Relaxed surfaces of Ti2FeRu4RhB2 (P4/mbm)

Miller indices refer to the conventional cell with roughly a = 9.1 Å, c = 3.0 Å. A slab's termination, or an adsorbate's site, needn't be the most stable one. Unless it was free, the lattice is the bulk crystal's, which may come from another functional.

A (100) slab (8 B, 4 Fe, 4 Rh, 16 Ru and 8 Ti atoms, net moment 0.3 μB), relaxed in r2SCAN with the first 20 atoms held:
40
Lattice="2.9839 0 0 0 9.1103 0 0 0 32.2704" pbc="T T F"
Rh 1.492 0 11.905
Fe 0 4.555 11.905
Ru 1.492 6.504 12.555
B 0 7.954 13.062
Ti 0 1.627 13.532
Ru 1.492 3.905 13.854
Ru 1.492 8.46 14.512
Ti 0 6.182 14.833
B 0 3.399 15.304
Ru 1.492 1.948 15.81
Fe 0 0 16.46
Rh 1.492 4.555 16.46
Ru 1.492 7.162 17.11
B 0 5.712 17.617
Ti 0 2.928 18.088
Ru 1.492 0.65 18.409
Ru 1.492 5.205 19.067
Ti 0 7.483 19.388
B 0 1.156 19.859
Ru 1.492 2.607 20.365
Fe 0 9.103 7.383
Rh 1.492 4.353 7.462
Ru 1.492 7.201 8.179
B 0 5.614 8.412
Ti 0 3.029 9.118
Ru 1.492 0.71 9.261
Ru 1.492 5.182 9.971
Ti 0 7.427 10.297
B 0 1.156 10.754
Ru 1.492 2.599 11.308
Fe 0 4.548 21.036
Rh 1.492 9.092 21.006
Ru 1.492 6.509 21.626
B 0 8.02 22.233
Ti 0 1.619 22.52
Ru 1.492 3.993 23.119
Ru 1.492 8.478 23.638
Ti 0 6.132 23.678
B 0 3.162 24.33
Ru 1.492 1.747 24.638

A (100) slab (16 B, 8 Fe, 8 Rh, 32 Ru and 16 Ti atoms, net moment 0.3 μB), relaxed in r2SCAN with the first 44 atoms held:
80
Lattice="2.9839 0 0 0 18.2206 0 0 0 32.9206" pbc="T T F"
Rh 1.492 0 11.905
Fe 0 4.555 11.905
Rh 1.492 9.11 11.905
Fe 0 13.665 11.905
Ru 1.492 6.504 12.555
Ru 1.492 15.614 12.555
B 0 7.954 13.062
B 0 17.064 13.062
Ti 0 1.627 13.532
Ti 0 10.738 13.532
Ru 1.492 3.905 13.854
Ru 1.492 13.015 13.854
Ru 1.492 8.46 14.512
Ru 1.492 17.57 14.512
Ti 0 6.182 14.833
Ti 0 15.293 14.833
B 0 3.399 15.304
B 0 12.509 15.304
Ru 1.492 1.948 15.81
Ru 1.492 11.059 15.81
Fe 0 0 16.46
Rh 1.492 4.555 16.46
Fe 0 9.11 16.46
Rh 1.492 13.665 16.46
Ru 1.492 7.162 17.11
Ru 1.492 16.272 17.11
B 0 5.712 17.617
B 0 14.822 17.617
Ti 0 2.928 18.088
Ti 0 12.038 18.088
Ru 1.492 0.65 18.409
Ru 1.492 9.76 18.409
Ru 1.492 5.205 19.067
Ru 1.492 14.316 19.067
Ti 0 7.483 19.388
Ti 0 16.593 19.388
B 0 1.156 19.859
B 0 10.267 19.859
Ru 1.492 2.607 20.365
Ru 1.492 11.717 20.365
Rh 1.492 0 21.015
Fe 0 4.555 21.015
Rh 1.492 9.11 21.015
Fe 0 13.665 21.015
Fe 0 0.126 7.367
Rh 1.492 4.41 7.463
Ru 1.492 16.421 8.217
Ru 1.492 7.277 8.289
B 0 5.704 8.413
B 0 14.98 8.601
Ti 0 3.045 9.111
Ti 0 12.057 9.238
Ru 1.492 0.734 9.275
Ru 1.492 9.711 9.262
Ru 1.492 14.2 9.802
Ru 1.492 5.182 9.974
Ti 0 7.401 10.333
Ti 0 16.605 10.386
B 0 10.168 10.67
B 0 1.177 10.771
Ru 1.492 2.607 11.318
Ru 1.492 11.693 11.283
Ru 1.492 6.512 21.621
Ru 1.492 15.63 21.599
B 0 7.992 22.152
B 0 17.092 22.254
Ti 0 1.598 22.539
Ti 0 10.814 22.61
Ru 1.492 13.043 22.948
Ru 1.492 3.999 23.106
Ru 1.492 17.586 23.639
Ti 0 6.122 23.699
Ru 1.492 8.395 23.664
Ti 0 15.195 23.771
B 0 3.183 24.323
B 0 12.617 24.516
Ru 1.492 1.775 24.647
Ru 1.492 11.023 24.733
Rh 1.492 13.889 25.446
Fe 0 9.128 25.53

A (110) slab (8 B, 4 Fe, 4 Rh, 16 Ru and 8 Ti atoms), relaxed in r2SCAN with the first 14 atoms held:
40
Lattice="2.9839 0 0 0 12.8839 0 0 0 27.3321" pbc="T T F"
B 0 1.586 12.157
Rh 1.492 3.221 12.157
B 0 4.856 12.157
Ti 0 7.361 12.157
Rh 1.492 9.663 12.157
Ti 0 11.964 12.157
Ru 1.492 0.918 13.54
Ru 1.492 5.524 13.54
B 0 9.663 13.792
Ti 0 3.221 14.458
Ru 1.492 8.279 14.46
Ru 1.492 11.046 14.46
Fe 0 0 15.378
Fe 0 6.442 15.378
B 0 3.22 7.602
Ru 1.492 1.879 8.163
Ru 1.492 4.562 8.164
Ti 0 9.662 8.345
Fe 0 6.503 8.803
Fe 0 12.821 8.802
Ru 1.492 8.285 9.8
Ru 1.492 11.04 9.799
Ti 0 3.221 9.935
B 0 9.663 10.646
Ru 1.492 0.867 10.754
Ru 1.492 5.575 10.754
Ru 1.492 1.874 16.281
Ru 1.492 4.568 16.281
Ti 0 9.663 16.369
B 0 3.221 17.149
Ru 1.492 7.467 17.165
Ru 1.492 11.859 17.165
Ti 0 0.894 18.317
Ti 0 5.548 18.318
Rh 1.492 3.221 18.707
B 0 8.001 18.696
Rh 1.492 9.663 18.719
B 0 11.325 18.696
Ru 1.492 6.9 19.782
Ru 1.492 12.425 19.781

A (210) slab (12 B, 6 Fe, 6 Rh, 24 Ru and 12 Ti atoms, net moment 0.9 μB), relaxed in r2SCAN with the first 20 atoms held:
60
Lattice="2.9839 0 0 0 20.3712 0 0 0 26.1986" pbc="T T F"
Ru 1.492 2.622 11.425
Ru 1.492 5.527 11.424
B 0 13.743 11.524
B 0 18.82 11.492
Ru 1.492 12.219 11.72
Rh 1.492 0 12.009
Fe 0 10.186 12.009
Ru 1.492 8.152 12.299
B 0 1.551 12.527
B 0 6.629 12.495
Ru 1.492 14.844 12.595
Ru 1.492 17.749 12.594
Ti 0 3.928 13.319
Ti 0 12.95 13.9
Rh 1.492 6.111 14.047
Ru 1.492 10.475 14.043
Fe 0 16.297 14.047
Ru 1.492 1.747 14.05
Ti 0 19.643 14.193
Ti 0 8.295 14.774
Ru 1.492 13.586 7.418
Ru 1.492 11.028 7.573
B 0 1.469 7.677
Ru 1.492 0.021 7.814
B 0 6.712 7.845
Rh 1.492 8.2 7.859
Fe 0 18.311 7.868
B 0 14.797 8.211
B 0 9.788 8.383
Ru 1.492 16.334 8.366
Ru 1.492 2.642 8.526
Ru 1.492 5.563 8.59
Ti 0 12.104 9.328
Ti 0 0.762 9.895
Ru 1.492 18.656 9.949
Fe 0 4.069 9.998
Ru 1.492 9.852 9.983
Rh 1.492 14.256 9.975
Ti 0 7.508 10.124
Ti 0 16.453 10.648
Ru 1.492 14.847 15.499
Ru 1.492 17.77 15.523
B 0 5.64 15.577
B 0 10.678 15.559
Ru 1.492 4.07 15.741
Fe 0 2.052 16.118
Rh 1.492 12.243 16.063
Ru 1.492 20.361 16.346
Ru 1.492 6.698 16.723
B 0 13.803 16.68
B 0 18.775 16.741
Ru 1.492 9.633 16.767
Ti 0 16.221 17.197
Ti 0 4.614 17.792
Ti 0 11.547 18.016
Ru 1.492 2.428 18.117
Fe 0 8.139 18.15
Ru 1.492 13.947 18.121
Rh 1.492 18.346 18.212
Ti 0 0.334 18.438

A (310) slab (16 B, 8 Fe, 8 Rh, 32 Ru and 16 Ti atoms, net moment 0.2 μB), relaxed in r2SCAN with the first 29 atoms held:
80
Lattice="2.9839 0 0 0 28.8092 0 0 0 25.8347" pbc="T T F"
Ti 0 6.173 10.871
B 0 25.906 10.962
Ru 1.492 8.643 11.08
Ru 1.492 1.238 11.486
Ru 1.492 21.814 11.491
Rh 1.492 12.964 11.694
Rh 1.492 27.369 11.694
Ru 1.492 4.114 11.896
Ru 1.492 24.69 11.901
Ru 1.492 17.285 12.307
B 0 0.022 12.425
Ti 0 19.755 12.516
Ti 0 15.023 12.723
B 0 5.053 13.112
Ru 1.492 6.589 13.133
Fe 0 8.643 13.134
Ru 1.492 10.697 13.135
Fe 0 23.047 13.134
B 0 12.233 13.156
Ti 0 2.263 13.545
B 0 17.263 13.843
Ti 0 26.34 13.752
Ru 1.492 0.001 13.961
Ru 1.492 13.172 14.372
Ru 1.492 21.405 14.367
Rh 1.492 4.321 14.575
Rh 1.492 18.726 14.575
Ru 1.492 16.047 14.782
Ru 1.492 24.28 14.777
Fe 0 25.974 7.259
Fe 0 11.61 7.373
Ru 1.492 28 7.529
B 0 0.645 7.618
Ru 1.492 23.92 7.596
B 0 22.551 7.662
Ti 0 19.214 8.128
Ti 0 14.962 8.204
Ru 1.492 17.17 8.196
B 0 5.789 8.505
Ru 1.492 1.664 8.629
Rh 1.492 21.424 8.627
Rh 1.492 7.254 8.767
Ru 1.492 10.094 8.767
Ru 1.492 12.864 8.937
Ru 1.492 4.549 9.085
Ru 1.492 25.938 9.415
B 0 8.749 9.496
Ti 0 28.38 9.692
Ti 0 23.645 9.911
Fe 0 17.265 10.226
B 0 20.905 10.241
Fe 0 2.869 10.276
B 0 13.676 10.266
Ru 1.492 15.249 10.342
Ru 1.492 19.325 10.314
Ti 0 10.895 10.742
Ru 1.492 8.643 15.214
Ti 0 11.009 15.369
B 0 20.163 15.413
Ti 0 6.392 15.494
Ru 1.492 2.029 15.932
Ru 1.492 26.726 15.971
Fe 0 28.802 16.049
B 0 3.675 16.072
Fe 0 14.492 16.134
B 0 25.091 16.132
Ti 0 22.488 16.241
Ti 0 17.574 16.524
B 0 8.437 16.841
Ru 1.492 20.292 16.861
Ru 1.492 12.648 17.088
Ru 1.492 4.474 17.304
Ru 1.492 7.061 17.429
Rh 1.492 9.962 17.53
Rh 1.492 24.48 17.539
Ru 1.492 16.02 17.566
B 0 11.443 17.748
Ti 0 2.291 18.01
Ru 1.492 0.037 18.081
Ti 0 26.752 18.099

A (311) slab (20 B, 10 Fe, 10 Rh, 40 Ru and 20 Ti atoms, net moment 1.8 μB), relaxed in r2SCAN:
100
Lattice="9.5865 0 0 -2.7864 12.4647 0 0 0 25.062" pbc="T T F"
Ru -0.676 10.084 7.763
B 1.367 3.875 7.902
Ru 2.291 2.054 8.013
Ti -0.208 7.361 8.156
Fe 6.714 5.868 8.27
Ru 6.944 8.38 8.316
B 6.85 10.51 8.336
Fe 0.728 12.114 8.344
B 6.566 1.2 8.439
Ru -0.545 4.682 8.37
Rh 1.984 5.865 8.45
Ti 4.542 9.337 8.409
Rh 5.261 12.194 8.471
Ru 6.746 3.322 8.595
Ru 4.406 6.837 8.673
B 2.585 7.937 8.705
Ru 1.656 9.796 8.822
Ti -0.009 1.965 8.897
Ti 3.882 3.835 8.875
Ru -1.679 12.073 9.396
Ru 4.789 1.435 9.458
B 0.438 5.709 9.935
Ru 1.413 3.821 10.065
Ti -0.974 9.494 10.056
Ti 3.349 11.479 10.113
Ru -1.442 6.721 10.313
Ru 6.022 10.31 10.323
Fe 2.463 1.52 10.441
B 5.72 3.133 10.395
B 6.027 12.442 10.42
Rh 7.251 1.536 10.497
Rh 1.059 7.771 10.461
Fe 5.861 7.757 10.49
Ru 5.746 5.249 10.597
Ru 3.528 8.775 10.647
Ti 8.295 4.014 10.708
Ti 3.16 5.997 10.854
B 1.695 9.811 10.936
Ru 0.753 11.744 10.878
Ru 0.158 1.6 11.514
Ru 3.858 3.399 11.48
B -0.49 7.621 12.023
Ti -1.794 11.569 12.046
Ru 0.451 5.696 12.079
Ti 5.234 0.959 12.187
Ru 7.249 8.636 12.416
Ru 5.117 12.197 12.355
Fe 1.542 3.445 12.531
Rh 6.336 3.445 12.531
B 4.785 5.024 12.494
Rh 0.149 9.677 12.531
Fe 4.943 9.677 12.531
B 7.886 1.865 12.568
Ru 2.636 10.718 12.646
Ru 4.768 7.156 12.707
Ti 7.437 5.93 12.875
Ru 2.634 1.193 12.983
Ti 2.093 7.785 13.016
B 0.788 11.733 13.039
Ru 2.927 5.289 13.548
Ru -0.773 3.49 13.582
B -1.397 9.542 14.126
Ti -0.075 0.892 14.208
Ru -0.455 7.61 14.184
Ti 4.377 2.875 14.354
Ru 6.357 10.579 14.415
Ru 6.925 1.64 14.465
Fe 0.621 5.369 14.621
Rh 5.42 5.353 14.565
B 3.858 6.911 14.642
Rh -0.76 11.583 14.601
Fe 4.024 11.597 14.572
Ru 4.527 0.168 14.749
B 6.951 3.756 14.667
Ru 3.863 9.043 14.739
Ti 6.536 7.875 14.949
Ru 1.672 3.068 14.997
Ti 1.272 9.86 15.006
B 2.647 1.18 15.127
Ru 7.883 5.454 15.604
Ru 1.978 7.28 15.666
Ti 8.789 3.054 16.187
Ti 3.094 4.924 16.166
Ru -1.358 9.558 16.24
Ru 8.265 0.052 16.389
B -2.286 11.416 16.357
Ru 5.926 3.567 16.468
Rh 1.101 1.024 16.612
B 6.106 5.689 16.623
Rh 4.624 7.16 16.591
Ru 3.629 2.207 16.692
Fe -0.429 7.24 16.718
B 3.035 8.844 16.726
Ti 5.343 10.017 16.653
Ru 2.942 10.974 16.746
Fe 5.957 1.021 16.792
Ti 0.506 11.992 16.906
Ru 0.794 4.835 17.049
B 1.717 3.014 17.16
Ru 0.975 9.269 17.299
